Relaxed point defects in GaAlN2 (P-4m2)

Each is one defect in a periodic cell, named by the atoms that it adds and removes. Nearby atoms may have rearranged, and its site needn't be the most stable one. Unless it was free, the lattice is the bulk crystal's, which may come from another functional.

N in place of one Al atom (Al39Ga40N81, charge -1, atomic moments summing to 0.7 μB), loosely relaxed in r2SCAN:
160
Lattice="6.2739 6.2739 0 -6.2739 6.2739 0 0 0 22.1432" pbc="T T T"
Ga 0.01 3.125 0.005
Ga -6.26 6.26 0.004
Ga -3.129 6.261 0.009
Ga 0.008 6.26 0.006
Ga 3.145 6.26 0.003
Ga -3.13 9.398 0.006
Ga 0.01 9.398 0.005
Ga 3.146 9.399 0.005
N 0.019 1.554 1.142
N -3.121 4.69 1.148
N 0.015 4.692 1.148
N 3.151 4.693 1.146
N -3.124 7.83 1.148
N 0.018 7.828 1.146
N 3.155 7.827 1.142
N 0.022 10.965 1.146
Ga -1.547 1.548 2.293
Ga -4.683 4.683 2.309
Ga -1.553 4.682 2.305
Ga 1.584 4.688 2.302
Ga -4.69 7.824 2.304
Ga -1.552 7.824 2.299
Ga 1.59 7.822 2.297
Ga -1.548 10.964 2.293
N -1.537 3.106 3.433
N 1.585 3.122 3.438
N -4.692 6.254 3.438
N -1.548 6.255 3.431
N 1.599 6.257 3.439
N 4.729 6.256 3.431
N -1.54 9.399 3.425
N 1.609 9.378 3.443
Ga -3.089 3.089 4.611
Ga 0.021 3.106 4.608
Ga -3.121 6.25 4.597
Ga 0.022 6.25 4.585
Ga 3.172 6.255 4.595
Ga -3.11 9.4 4.581
Ga 0.031 9.386 4.583
Ga 0.019 12.527 4.601
N -3.098 4.66 5.709
N 0.025 4.687 5.733
N 3.175 4.699 5.745
N -3.11 7.842 5.698
N 0.034 7.818 5.729
N 0.023 10.947 5.726
N 0.017 1.537 5.754
N 3.211 7.785 5.794
Al -4.673 4.731 6.81
Al -1.552 4.685 6.798
Al 1.592 4.696 6.8
Al -4.678 7.794 6.826
Al -1.562 7.797 6.771
Al 1.602 7.822 6.804
Al -1.524 10.896 6.791
Al -1.479 1.515 6.898
N 1.57 3.139 7.838
N -4.541 6.258 7.75
N -1.522 6.257 7.848
N -1.592 9.354 7.838
N 1.575 9.396 7.844
N -1.556 3.121 7.876
N 1.591 6.264 7.87
N 4.755 6.103 8.001
Al -3.147 6.278 8.889
Al 0.008 6.294 8.931
Al -3.166 9.379 8.929
Al -0.019 9.395 8.853
Al 3.135 9.41 8.933
Al 0.02 3.163 8.951
Al 3.108 6.234 9.012
N 5.369 5.979 9.364
N -0.169 11.028 9.854
N -3.161 4.713 9.986
N 3.043 4.651 10.022
N -0.029 4.763 10.008
N -3.126 7.835 10.006
N 3.117 7.842 10
N -0.006 7.883 9.991
N 0.028 1.801 10.128
Al -1.536 1.54 11.013
Al -4.764 4.799 10.975
Al 1.561 1.604 11.054
Al -1.598 4.708 11.064
Al 1.508 4.7 11.094
Al 4.605 4.748 11.06
Al -1.579 7.862 11.062
Al 1.554 7.875 11.059
N -1.612 3.15 12.15
N -4.735 6.295 12.125
N -1.587 6.292 12.141
N 1.547 6.303 12.144
N -1.589 9.439 12.137
N 1.513 9.479 12.084
N 1.566 3.163 12.192
N 4.677 6.279 12.166
Al -0.032 3.142 13.192
Al 3.125 3.159 13.22
Al -3.162 6.287 13.191
Al -0.023 6.291 13.205
Al 3.115 6.297 13.211
Al 6.251 6.289 13.198
Al -0.025 9.444 13.191
Al 3.098 9.445 13.176
N -0.02 1.577 14.285
N -3.165 4.725 14.281
N -0.021 4.721 14.283
N 3.125 4.729 14.297
N -3.151 7.852 14.285
N -0.016 7.868 14.276
N 3.104 7.873 14.275
N -0.014 10.997 14.288
Al 1.55 1.58 15.341
Al -1.591 4.717 15.337
Al 1.55 4.717 15.342
Al 4.694 4.722 15.349
Al -1.583 7.854 15.342
Al 1.548 7.86 15.343
Al 4.682 7.86 15.335
Al 1.551 10.992 15.348
N -1.583 3.15 16.406
N 1.556 3.148 16.408
N -4.719 6.286 16.41
N -1.58 6.284 16.407
N 1.554 6.288 16.407
N 4.692 6.292 16.407
N -1.58 9.422 16.409
N 1.554 9.423 16.413
Ga -0.013 3.141 17.555
Ga 3.125 3.141 17.556
Ga -3.148 6.279 17.557
Ga -0.012 6.278 17.557
Ga 3.125 6.28 17.557
Ga 6.261 6.282 17.558
Ga -0.012 9.415 17.561
Ga 3.126 9.415 17.559
N -0.004 1.573 18.71
N -3.139 4.709 18.709
N -0.004 4.708 18.708
N 3.133 4.709 18.707
N -3.139 7.846 18.709
N -0.004 7.845 18.711
N 3.134 7.845 18.71
N -0.005 10.984 18.709
Ga -1.57 4.702 19.853
Ga 1.566 4.701 19.851
Ga -4.707 7.839 19.852
Ga -1.571 7.838 19.855
Ga 1.567 7.838 19.853
Ga 4.705 7.838 19.854
Ga -1.571 10.975 19.853
Ga 1.567 10.976 19.851
N -1.561 3.132 20.999
N 1.576 3.133 20.998
N -4.696 6.269 20.997
N -1.563 6.268 21
N 1.574 6.268 20.998
N 4.714 6.267 21
N -1.562 9.406 21
N 1.576 9.406 20.997

Ga in place of one N atom (Al40Ga41N79, charge +2, atomic moments summing to 1.5 μB), loosely relaxed in r2SCAN:
160
Lattice="6.2739 6.2739 0 -6.2739 6.2739 0 0 0 22.1432" pbc="T T T"
N -3.139 4.705 1.142
N -0.001 4.676 1.136
N 3.135 4.705 1.142
N -3.058 7.842 1.145
N -0.002 7.842 1.137
N 3.054 7.842 1.144
N -0.002 11.008 1.136
Ga -0.003 1.568 1.224
Ga -4.691 4.707 2.306
Ga -1.587 4.703 2.306
Ga 1.584 4.703 2.306
Ga 4.687 4.707 2.306
Ga -1.512 7.842 2.329
Ga 1.508 7.842 2.329
Ga -4.371 7.842 2.546
Ga 4.37 7.842 2.544
N -1.558 6.266 3.447
N 1.556 6.267 3.447
N -1.558 9.418 3.447
N 1.555 9.417 3.447
N -1.613 3.182 3.507
N 1.61 3.182 3.508
N -4.664 6.228 3.508
N 4.661 6.228 3.507
Ga -0.002 3.14 4.629
Ga -0.001 6.267 4.626
Ga 6.272 6.271 4.629
Ga -0.002 9.417 4.626
Ga -3.087 6.248 4.669
Ga 3.084 6.249 4.669
Ga -3.087 9.436 4.669
Ga 3.084 9.435 4.669
N -0.002 1.568 5.746
N -3.138 4.705 5.798
N -0.002 4.704 5.761
N 3.136 4.705 5.798
N -3.124 7.842 5.76
N -0.002 7.842 5.75
N 3.121 7.842 5.76
N -0.002 10.98 5.761
Al 1.568 1.568 6.825
Al -1.561 4.701 6.848
Al 1.558 4.701 6.847
Al -1.559 7.842 6.839
Al 1.556 7.842 6.839
Al 4.702 7.842 6.825
Al -1.56 10.983 6.848
Al 1.558 10.983 6.848
N -1.567 3.13 7.878
N 1.564 3.13 7.878
N -4.71 6.28 7.878
N -1.566 6.274 7.881
N 1.563 6.274 7.881
N 4.707 6.28 7.878
N -1.566 9.41 7.881
N 1.563 9.41 7.881
Al -0.001 0.005 8.96
Al -0.001 3.131 8.96
Al 3.135 3.135 8.957
Al -3.139 6.276 8.957
Al -0.001 6.274 8.964
Al 3.136 6.276 8.957
Al -0.001 9.41 8.964
Al 3.136 9.409 8.956
N -0.001 1.568 10.015
N -3.139 4.705 10.007
N -0.002 4.702 10.01
N 3.135 4.705 10.007
N -3.138 7.842 10.011
N -0.001 7.842 10.015
N 3.135 7.842 10.011
N -0.002 10.982 10.01
Al 1.568 1.568 11.082
Al -4.706 4.706 11.079
Al -1.571 4.705 11.079
Al 1.568 4.705 11.079
Al 4.703 4.706 11.079
Al -1.571 7.842 11.082
Al 1.568 7.842 11.082
Al 4.703 7.842 11.081
N -1.571 3.138 12.141
N 1.568 3.138 12.141
N -4.706 6.273 12.141
N -1.571 6.273 12.141
N 1.568 6.273 12.141
N 4.702 6.273 12.141
N -1.571 9.412 12.141
N 1.568 9.412 12.141
Al -3.138 3.138 13.203
Al -0.002 3.138 13.199
Al 3.135 3.138 13.203
Al -3.139 6.272 13.203
Al -0.002 6.272 13.199
Al 3.136 6.272 13.203
Al 6.272 6.273 13.199
Al -0.002 9.412 13.2
N -0.002 1.568 14.267
N -3.139 4.705 14.278
N -0.002 4.704 14.272
N 3.135 4.705 14.278
N -3.14 7.842 14.274
N -0.002 7.842 14.267
N 3.137 7.842 14.274
N -0.002 10.98 14.272
Al -1.565 1.568 15.32
Al 1.562 1.568 15.319
Al -1.568 4.704 15.324
Al 1.564 4.704 15.324
Al 4.706 4.706 15.324
Al -1.567 7.842 15.318
Al 1.564 7.842 15.317
Al 1.564 10.98 15.324
N -1.564 3.133 16.389
N 1.561 3.133 16.389
N -4.714 6.277 16.389
N -1.566 6.276 16.385
N 1.563 6.276 16.385
N 4.71 6.277 16.39
N -1.567 9.408 16.385
N 1.563 9.408 16.385
Ga -0.001 3.137 17.526
Ga -3.139 6.285 17.502
Ga -0.002 6.283 17.517
Ga 3.135 6.285 17.502
Ga 6.273 6.273 17.527
Ga -3.139 9.399 17.502
Ga -0.002 9.402 17.517
Ga 3.135 9.399 17.502
N -3.138 4.705 18.642
N 3.136 4.705 18.642
N -0.001 1.568 18.698
N -0.001 4.712 18.686
N -3.127 7.842 18.677
N -0.001 7.842 18.691
N 3.124 7.842 18.677
N -0.001 10.972 18.686
Ga -1.598 4.753 19.761
Ga 1.595 4.753 19.761
Ga -4.69 7.842 19.786
Ga -1.568 7.842 19.813
Ga 1.565 7.842 19.813
Ga 4.687 7.842 19.786
Ga -1.598 10.932 19.761
Ga 1.595 10.932 19.762
N -1.63 3.163 20.924
N 1.626 3.163 20.924
N -4.648 6.248 20.924
N 4.644 6.247 20.924
N -1.57 6.273 20.98
N 1.566 6.273 20.98
N -1.569 9.412 20.98
N 1.566 9.411 20.98
Ga -0.002 3.406 21.829
Ga -0.002 12.279 21.829
Ga -3.122 6.268 22.138
Ga -0.002 6.305 22.106
Ga 3.118 6.268 22.137
Ga -3.122 9.416 22.137
Ga -0.002 9.379 22.106
Ga 3.118 9.416 22.137

Ga in place of one N atom (Al40Ga41N79, charge +4), loosely relaxed in r2SCAN:
160
Lattice="6.2739 6.2739 0 -6.2739 6.2739 0 0 0 22.1432" pbc="T T T"
Ga -1.218 1.568 0.263
N -3.148 7.842 1.141
N 3.201 7.842 1.104
N -3.148 4.732 1.161
N 3.125 4.679 1.161
N 0.006 4.759 1.172
N 0.01 7.842 1.157
N 0.006 10.926 1.172
Ga -4.698 4.698 2.341
Ga -1.582 4.722 2.32
Ga 1.575 4.713 2.341
Ga -1.55 7.842 2.339
Ga -1.582 10.962 2.319
Ga 1.518 7.842 2.36
Ga -4.489 7.842 2.483
Ga 4.483 7.842 2.659
N -1.572 6.273 3.44
N 1.578 6.275 3.445
N -1.572 9.412 3.44
N 1.578 9.41 3.445
N 1.547 3.148 3.451
N -1.579 3.19 3.491
N 4.695 6.221 3.491
N -4.726 6.263 3.451
Ga -0.009 6.277 4.632
Ga -0.009 9.408 4.632
Ga 0.004 3.147 4.668
Ga 3.092 6.248 4.685
Ga -3.114 6.272 4.65
Ga -3.114 9.412 4.65
Ga 3.093 9.436 4.686
Ga 0.004 12.538 4.668
N -0.006 1.569 5.746
N -0.001 4.715 5.75
N -3.143 7.842 5.744
N -0.004 7.842 5.74
N 3.132 7.842 5.747
N -0.001 10.969 5.749
N -3.147 4.721 5.763
N 3.127 4.69 5.763
Al 1.565 1.569 6.842
Al -1.568 4.712 6.847
Al -1.568 7.842 6.838
Al 1.556 7.842 6.842
Al 4.701 7.842 6.843
Al -1.568 10.973 6.847
Al 1.558 4.703 6.852
Al 1.558 10.982 6.852
N -1.572 3.138 7.864
N 1.562 3.134 7.87
N -4.712 6.277 7.87
N -1.572 6.278 7.869
N 1.565 6.275 7.868
N 4.702 6.273 7.864
N -1.572 9.407 7.869
N 1.565 9.41 7.868
Al -0.005 3.136 8.961
Al 3.134 3.135 8.96
Al -3.141 6.275 8.96
Al -0.004 6.276 8.961
Al 3.134 6.274 8.959
Al 6.269 6.275 8.961
Al -0.004 9.409 8.961
Al 3.134 9.411 8.958
N -0.004 1.569 10.005
N -3.139 4.705 10.003
N -0.003 4.706 10.004
N 3.135 4.706 10.003
N -3.14 7.843 10.005
N -0.002 7.842 10.007
N 3.136 7.842 10.003
N -0.003 10.979 10.003
Al 1.566 1.569 11.078
Al -1.571 4.705 11.077
Al 1.566 4.705 11.077
Al 4.703 4.706 11.077
Al -1.571 7.842 11.078
Al 1.568 7.842 11.078
Al 4.703 7.843 11.078
Al 1.566 10.98 11.076
N -1.569 3.137 12.141
N 1.569 3.137 12.14
N -4.705 6.274 12.14
N -1.569 6.274 12.14
N 1.569 6.274 12.14
N 4.705 6.274 12.141
N -1.569 9.411 12.14
N 1.569 9.411 12.14
Al -3.137 3.138 13.195
Al 0.001 3.137 13.194
Al 3.137 3.137 13.195
Al -6.273 6.274 13.194
Al -3.137 6.274 13.195
Al 0 6.273 13.193
Al 3.137 6.273 13.195
Al 0 9.411 13.193
N 0.007 1.569 14.276
N -3.135 4.705 14.278
N 0.002 4.705 14.276
N 3.139 4.706 14.278
N -3.134 7.843 14.278
N 0.001 7.842 14.275
N 3.137 7.843 14.279
N 0.002 10.98 14.276
Al -1.563 1.568 15.305
Al -4.704 4.706 15.311
Al -1.565 4.707 15.31
Al 1.57 4.705 15.311
Al -4.7 7.842 15.313
Al -1.565 7.842 15.312
Al 1.566 7.842 15.311
Al -1.565 10.978 15.31
N -1.56 3.134 16.392
N 1.579 3.139 16.4
N -4.696 6.272 16.4
N -1.563 6.273 16.397
N 1.564 6.272 16.397
N 4.714 6.277 16.392
N -1.563 9.412 16.397
N 1.564 9.413 16.397
Ga -3.134 3.137 17.48
Ga 0.009 3.143 17.493
Ga -6.265 6.267 17.493
Ga -3.126 6.282 17.504
Ga -0.002 6.283 17.509
Ga 3.14 6.274 17.48
Ga -3.126 9.403 17.504
Ga -0.002 9.402 17.509
N 0.021 1.568 18.68
N -3.115 4.688 18.683
N 0.001 4.696 18.7
N 3.159 4.723 18.683
N -3.129 7.843 18.695
N -0.004 7.842 18.701
N 3.112 7.843 18.674
N 0.001 10.989 18.699
Ga 1.592 4.737 19.747
Ga 4.699 7.842 19.666
Ga 1.592 10.948 19.747
Ga -1.567 4.759 19.773
Ga -4.692 7.842 19.783
Ga -1.569 7.843 19.804
Ga 1.558 7.842 19.796
Ga -1.567 10.926 19.773
N 1.631 3.153 20.945
N -4.643 6.258 20.945
N -1.573 3.076 21.046
N -1.568 6.268 20.996
N 1.538 6.27 20.975
N 4.701 6.335 21.047
N -1.568 9.417 20.996
N 1.538 9.415 20.975
Ga 0.137 3.494 21.967
Ga 0.137 12.19 21.967
Ga 3.017 6.16 22.131
Ga -3.114 6.283 22.138
Ga -0.019 6.331 22.126
Ga -3.114 9.401 22.138
Ga -0.019 9.354 22.126
Ga 3.018 9.525 22.131

Ga in place of one N atom (Al40Ga41N79, charge -2), loosely relaxed in r2SCAN:
160
Lattice="6.2739 6.2739 0 -6.2739 6.2739 0 0 0 22.1432" pbc="T T T"
Ga -3.128 3.128 -0.002
Ga 3.146 6.283 -0.002
Ga -0.009 1.569 1.126
N -3.144 4.706 1.14
N 3.129 4.705 1.14
N -0.007 4.846 1.14
N -3.018 7.842 1.141
N -0.01 7.842 1.141
N 3 7.842 1.144
N -0.007 10.839 1.14
Ga -1.568 4.695 2.282
Ga 1.552 4.694 2.283
Ga 4.706 4.716 2.282
Ga -1.526 7.842 2.311
Ga 1.506 7.842 2.311
Ga 1.552 10.99 2.283
Ga -4.536 7.842 2.427
Ga 4.52 7.842 2.428
N -1.648 3.207 3.546
N 1.63 3.206 3.546
N -4.644 6.204 3.546
N 4.625 6.204 3.546
N -1.565 6.273 3.471
N 1.548 6.273 3.471
N -1.565 9.412 3.471
N 1.548 9.412 3.471
Ga -0.009 3.138 4.568
Ga -3.102 6.246 4.644
Ga 3.083 6.245 4.644
Ga -0.008 6.266 4.603
Ga 6.265 6.273 4.568
Ga -3.102 9.439 4.643
Ga -0.008 9.419 4.603
Ga 3.084 9.44 4.644
N -0.009 1.569 5.752
N -3.146 4.706 5.84
N -0.009 4.705 5.783
N 3.128 4.705 5.84
N -3.129 7.842 5.788
N -0.009 7.842 5.776
N 3.111 7.842 5.787
N -0.009 10.98 5.783
Al 1.556 1.568 6.794
Al -1.566 4.697 6.826
Al 1.548 4.697 6.826
Al 4.707 4.713 6.826
Al -1.568 7.842 6.819
Al 1.551 7.842 6.82
Al 4.699 7.842 6.793
Al 1.548 10.988 6.826
N -1.57 3.126 7.894
N 1.554 3.126 7.894
N -4.72 6.285 7.894
N -1.571 6.274 7.899
N 1.554 6.274 7.899
N 4.704 6.285 7.894
N -1.57 9.41 7.899
N 1.554 9.411 7.899
Al -0.008 0.008 8.947
Al -0.008 3.129 8.947
Al 3.128 3.135 8.938
Al -3.146 6.276 8.938
Al 3.13 6.276 8.938
Al 3.13 9.409 8.938
Al -0.008 6.275 8.951
Al -0.008 9.41 8.951
N -0.008 1.569 10.026
N -3.144 4.706 10.011
N -0.007 4.702 10.017
N 3.13 4.705 10.011
N -3.145 7.843 10.017
N -0.007 7.842 10.024
N 3.13 7.842 10.016
N -0.007 10.982 10.017
Al 1.562 1.569 11.075
Al -1.577 4.705 11.071
Al 1.563 4.705 11.071
Al 4.697 4.706 11.071
Al -1.578 7.843 11.074
Al 1.564 7.842 11.075
Al 4.696 7.842 11.076
Al 1.564 10.98 11.071
N -1.577 3.139 12.136
N 1.564 3.139 12.136
N -4.71 6.272 12.136
N -1.577 6.273 12.137
N 1.564 6.272 12.137
N 4.696 6.272 12.136
N -1.577 9.412 12.136
N 1.564 9.413 12.136
Al -0.007 3.139 13.199
Al 3.13 3.139 13.204
Al -3.144 6.272 13.204
Al -0.007 6.272 13.2
Al 3.131 6.272 13.204
Al 6.267 6.272 13.199
Al -0.006 9.413 13.2
Al 3.131 9.413 13.204
N -0.008 1.568 14.246
N -3.144 4.706 14.264
N -0.008 4.706 14.258
N 3.129 4.705 14.264
N -3.148 7.842 14.257
N -0.007 7.843 14.25
N 3.133 7.843 14.257
N -0.008 10.979 14.258
Al -1.567 1.569 15.326
Al 1.552 1.568 15.325
Al -1.573 4.704 15.335
Al 1.558 4.705 15.335
Al 4.7 4.707 15.335
Al -1.575 7.842 15.323
Al 1.561 7.843 15.323
Al 1.558 10.98 15.335
N -1.563 3.131 16.363
N 1.549 3.131 16.361
N -4.725 6.28 16.361
N -1.574 6.28 16.359
N 1.562 6.28 16.359
N 4.71 6.28 16.363
N -1.575 9.405 16.359
N 1.562 9.405 16.359
Ga 3.12 3.123 17.518
Ga -3.154 6.288 17.518
Ga -0.006 6.283 17.527
Ga 3.14 6.287 17.521
Ga -0.006 9.402 17.527
Ga 3.14 9.398 17.52
Ga -0.006 3.135 17.553
Ga 6.268 6.276 17.553
N -3.144 4.707 18.594
N -0.005 4.724 18.649
N 3.13 4.704 18.594
N -0.006 10.961 18.649
N -0.007 1.569 18.682
N -3.146 7.842 18.655
N -0.006 7.842 18.661
N 3.133 7.843 18.655
Ga -1.605 4.752 19.778
Ga 1.592 4.752 19.78
Ga -1.584 7.843 19.822
Ga 1.571 7.842 19.822
Ga -1.605 10.933 19.778
Ga 1.592 10.932 19.78
Ga 1.56 1.569 19.858
Ga 4.7 7.842 19.858
N -1.646 3.211 20.872
N 1.632 3.21 20.873
N -4.642 6.201 20.873
N 4.628 6.2 20.872
N -1.577 6.287 20.952
N 1.565 6.288 20.954
N -1.577 9.398 20.952
N 1.565 9.397 20.954
Ga -0.006 3.329 21.996
Ga -0.006 12.356 21.996
Ga 3.116 3.128 22.139
Ga -3.157 6.283 22.139
Ga -0.007 6.332 22.11
Ga -0.007 9.353 22.11

Ga in place of one N atom (Al40Ga41N79, charge +3, atomic moments summing to 0.7 μB), loosely relaxed in r2SCAN:
160
Lattice="6.2739 6.2739 0 -6.2739 6.2739 0 0 0 22.1432" pbc="T T T"
Ga 3.036 6.204 0.01
Ga 3.036 9.481 0.01
Ga -1.055 1.568 0.368
N -3.147 7.843 1.126
N 3.061 7.842 1.117
N -3.145 4.726 1.159
N 0.012 4.744 1.162
N 3.128 4.685 1.159
N -0.025 7.842 1.156
N 0.012 10.941 1.162
Ga -1.582 4.704 2.32
Ga 1.574 4.718 2.338
Ga 4.692 4.707 2.32
Ga -1.573 7.842 2.334
Ga 1.574 10.967 2.338
Ga -4.559 7.842 2.406
Ga 1.497 7.842 2.354
Ga 4.501 7.842 2.592
N 1.524 3.137 3.435
N -4.749 6.273 3.435
N -1.59 6.27 3.439
N -1.59 9.414 3.439
N -1.621 3.187 3.513
N 4.653 6.224 3.513
N 1.546 6.273 3.456
N 1.546 9.412 3.456
Ga -0.025 3.144 4.648
Ga 3.132 3.136 4.631
Ga -3.142 6.275 4.631
Ga -0.03 6.274 4.63
Ga 6.248 6.267 4.648
Ga -0.031 9.411 4.63
Ga 3.072 6.253 4.677
Ga 3.072 9.432 4.677
N -0.023 1.569 5.746
N -3.162 7.842 5.74
N -0.025 7.842 5.745
N -3.174 4.726 5.764
N -0.023 4.709 5.752
N 3.1 4.685 5.764
N 3.107 7.842 5.757
N -0.023 10.975 5.752
Al 1.546 1.568 6.831
Al -1.592 4.712 6.835
Al 1.537 4.699 6.844
Al 4.682 4.699 6.835
Al -1.59 7.842 6.829
Al 1.537 7.842 6.838
Al 4.682 7.842 6.832
Al 1.537 10.986 6.844
N -1.587 3.138 7.865
N 1.548 3.131 7.873
N -4.726 6.28 7.873
N -1.587 6.278 7.87
N 1.549 6.273 7.871
N 4.687 6.272 7.865
N -1.587 9.407 7.87
N 1.549 9.412 7.871
Al -0.018 3.135 8.956
Al 3.121 3.135 8.956
Al -3.153 6.275 8.956
Al -0.018 6.274 8.957
Al 3.121 6.274 8.953
Al 6.256 6.275 8.956
Al -0.018 9.41 8.957
Al 3.121 9.411 8.953
N -0.012 1.569 10.007
N -3.146 4.705 10.004
N -0.01 4.705 10.005
N 3.128 4.706 10.004
N -3.146 7.842 10.007
N -0.01 7.842 10.007
N 3.129 7.842 10.004
N -0.01 10.98 10.005
Al 1.561 1.569 11.076
Al -1.576 4.705 11.077
Al 1.562 4.705 11.075
Al 4.698 4.706 11.077
Al -1.576 7.842 11.078
Al 1.562 7.842 11.075
Al 4.697 7.842 11.077
Al 1.562 10.98 11.075
N -1.569 3.137 12.142
N 1.569 3.137 12.14
N -4.705 6.274 12.14
N -1.569 6.273 12.142
N 1.569 6.274 12.139
N 4.705 6.274 12.142
N -1.569 9.412 12.142
N 1.569 9.411 12.139
Al -3.137 3.138 13.197
Al 0.004 3.138 13.196
Al -6.27 6.273 13.196
Al -3.135 6.273 13.198
Al 0.003 6.273 13.196
Al 3.137 6.273 13.197
Al -3.135 9.411 13.198
Al 0.003 9.411 13.196
N 0.015 1.569 14.274
N -3.129 4.705 14.279
N 0.011 4.705 14.276
N 3.145 4.706 14.279
N -3.129 7.843 14.278
N 0.009 7.842 14.275
N 3.144 7.843 14.278
N 0.011 10.98 14.276
Al -1.553 1.569 15.307
Al -4.695 4.705 15.32
Al -1.556 4.705 15.315
Al 1.579 4.706 15.32
Al -4.692 7.842 15.322
Al -1.557 7.842 15.315
Al 1.574 7.842 15.318
Al -1.556 10.98 15.315
N -1.547 3.131 16.388
N 1.587 3.14 16.404
N -4.687 6.271 16.404
N -1.551 6.272 16.391
N 1.578 6.274 16.401
N 4.727 6.28 16.388
N -1.551 9.413 16.391
N 1.578 9.41 16.401
Ga -3.115 3.126 17.492
Ga 0.016 3.139 17.508
Ga -6.258 6.272 17.508
Ga -3.111 6.275 17.51
Ga 0.008 6.28 17.516
Ga 3.16 6.285 17.492
Ga -3.111 9.41 17.51
Ga 0.007 9.405 17.516
N 0.026 1.569 18.693
N -3.085 4.677 18.676
N 0.016 4.696 18.698
N 3.189 4.734 18.676
N -3.108 7.843 18.68
N 0.01 7.842 18.695
N 3.138 7.843 18.691
N 0.016 10.989 18.698
Ga -1.557 1.568 19.728
Ga -4.656 4.659 19.742
Ga 1.618 4.752 19.742
Ga -1.546 4.741 19.799
Ga -4.667 7.842 19.782
Ga -1.555 7.843 19.807
Ga 1.57 7.842 19.808
Ga -1.547 10.944 19.799
N 1.692 3.174 20.898
N -4.582 6.237 20.898
N -1.545 6.269 20.99
N 1.555 6.27 20.971
N -1.545 9.416 20.99
N 1.555 9.415 20.971
N -1.547 3.073 21.077
N 4.727 6.338 21.077
Ga 0.212 3.462 21.96
Ga 0.212 12.223 21.96
Ga -3.088 6.273 22.135
Ga -0.002 6.324 22.13
Ga -3.088 9.412 22.135
Ga -0.002 9.361 22.13

Ga in place of one N atom (Al40Ga41N79, charge +1, atomic moments summing to 0.7 μB), loosely relaxed in r2SCAN:
160
Lattice="6.2739 6.2739 0 -6.2739 6.2739 0 0 0 22.1432" pbc="T T T"
N -0.002 4.635 1.122
N -3.139 4.705 1.141
N 3.135 4.705 1.141
N -0.002 7.842 1.134
N -0.002 11.05 1.122
Ga -0.001 1.568 1.224
N -3.09 7.842 1.159
N 3.086 7.842 1.159
Ga -4.694 4.722 2.306
Ga -1.584 4.688 2.305
Ga 1.58 4.688 2.306
Ga 4.69 4.722 2.305
Ga -1.53 7.842 2.322
Ga 1.526 7.842 2.321
Ga -4.454 7.842 2.572
Ga 4.45 7.842 2.572
N -1.555 6.265 3.447
N 1.552 6.265 3.447
N -1.555 9.42 3.447
N 1.552 9.42 3.447
N -1.629 3.201 3.547
N 1.626 3.201 3.548
N -4.648 6.209 3.548
N 4.645 6.209 3.547
Ga -0.002 3.149 4.632
Ga -0.001 6.269 4.621
Ga -0.002 9.415 4.621
Ga -0.002 12.536 4.632
Ga -3.081 6.242 4.674
Ga 3.077 6.242 4.673
Ga -3.081 9.442 4.673
Ga 3.078 9.442 4.673
N -0.002 1.569 5.754
N -3.138 4.705 5.823
N -0.002 4.713 5.778
N 3.135 4.705 5.823
N -3.119 7.842 5.771
N -0.002 7.842 5.759
N 3.115 7.842 5.771
N -0.001 10.971 5.778
Al 1.569 1.568 6.822
Al -1.558 7.842 6.84
Al 1.555 7.842 6.84
Al 4.701 7.842 6.822
Al -1.56 4.702 6.852
Al 1.557 4.702 6.852
Al -1.56 10.983 6.852
Al 1.557 10.983 6.852
N -1.566 3.128 7.887
N 1.563 3.128 7.887
N -4.711 6.282 7.887
N -1.565 6.276 7.893
N 1.563 6.276 7.893
N 4.708 6.282 7.887
N -1.565 9.408 7.893
N 1.563 9.408 7.893
Al -0.001 0.007 8.961
Al -0.001 3.129 8.961
Al 3.135 3.134 8.956
Al -3.139 6.277 8.956
Al -0.001 6.275 8.965
Al 3.137 6.276 8.956
Al -0.001 9.409 8.965
Al 3.137 9.408 8.956
N -0.001 1.568 10.022
N -3.138 4.705 10.01
N -0.001 4.702 10.015
N 3.136 4.705 10.01
N -3.138 7.842 10.016
N -0.001 7.842 10.022
N 3.136 7.842 10.016
N -0.002 10.982 10.015
Al 1.569 1.568 11.082
Al -4.705 4.706 11.078
Al -1.571 4.705 11.078
Al 1.569 4.705 11.078
Al 4.702 4.706 11.078
Al -1.571 7.842 11.082
Al 1.569 7.842 11.082
Al 4.703 7.842 11.082
N -1.572 3.138 12.141
N 1.569 3.138 12.141
N -4.705 6.273 12.141
N -1.571 6.272 12.141
N 1.569 6.272 12.141
N 4.702 6.273 12.141
N -1.571 9.412 12.141
N 1.569 9.412 12.141
Al -3.138 3.138 13.203
Al -0.001 3.138 13.198
Al 3.135 3.138 13.203
Al -3.139 6.272 13.203
Al -0.001 6.271 13.198
Al 3.136 6.272 13.203
Al 6.273 6.273 13.198
Al -0.001 9.413 13.198
N -0.002 1.568 14.26
N -3.138 4.705 14.274
N -0.002 4.704 14.266
N 3.135 4.705 14.274
N -3.141 7.842 14.269
N -0.002 7.842 14.259
N 3.137 7.842 14.268
N -0.002 10.981 14.266
Al -1.564 1.568 15.319
Al 1.56 1.568 15.318
Al -1.566 4.704 15.323
Al 1.563 4.704 15.323
Al 4.708 4.707 15.324
Al -1.567 7.842 15.315
Al 1.564 7.842 15.315
Al 1.563 10.98 15.323
N -1.562 3.132 16.379
N 1.559 3.132 16.379
N -4.715 6.278 16.379
N -1.564 6.276 16.373
N 1.561 6.277 16.373
N 4.712 6.278 16.379
N -1.565 9.408 16.373
N 1.561 9.408 16.373
Ga -0.001 3.139 17.529
Ga -3.138 6.284 17.497
Ga -0.002 6.283 17.517
Ga 3.135 6.284 17.497
Ga 6.273 6.272 17.529
Ga -3.138 9.401 17.497
Ga -0.002 9.401 17.517
Ga 3.135 9.401 17.497
N -3.139 4.705 18.621
N 3.135 4.705 18.621
N -0.002 1.569 18.689
N -0.001 4.718 18.676
N -3.117 7.842 18.658
N -0.001 7.842 18.683
N 3.114 7.842 18.659
N -0.001 10.967 18.676
Ga -1.602 4.756 19.761
Ga 1.6 4.756 19.762
Ga -4.678 7.842 19.778
Ga -1.566 7.842 19.817
Ga 1.563 7.842 19.818
Ga 4.674 7.842 19.779
Ga -1.603 10.928 19.761
Ga 1.599 10.928 19.762
N -1.649 3.175 20.886
N 1.645 3.175 20.886
N -4.629 6.236 20.886
N 4.625 6.235 20.886
N -1.572 6.276 20.979
N 1.568 6.276 20.98
N -1.572 9.408 20.979
N 1.568 9.408 20.98
Ga -0.002 3.299 21.806
Ga -0.002 12.386 21.806
Ga -3.135 6.273 22.139
Ga -0.002 6.281 22.112
Ga 3.131 6.273 22.139
Ga -3.135 9.411 22.139
Ga -0.002 9.404 22.112
Ga 3.131 9.411 22.139
